Relaxed crystal structures

Ta54F (P4/mmm), no spin, relaxed in r2SCAN:
{"group": "P4/mmm", "cell": {"a": 9.916, "c": 10.011}, "sites": [["F", "1a", 0, 0, 0], ["Ta", "2g", 0, 0, 0.2061], ["Ta", "1b", 0, 0, 0.5], ["Ta", "8s", 0.3344, 0, 0.1665], ["Ta", "4m", 0.3354, 0, 0.5], ["Ta", "8r", 0.334, 0.334, 0.1658], ["Ta", "4k", 0.3344, 0.3344, 0.5], ["Ta", "4j", 0.1716, 0.1716, 0], ["Ta", "8r", 0.1705, 0.1705, 0.3365], ["Ta", "4n", 0.1671, 0.5, 0], ["Ta", "8t", 0.1664, 0.5, 0.3333], ["Ta", "1c", 0.5, 0.5, 0], ["Ta", "2h", 0.5, 0.5, 0.3328]]}
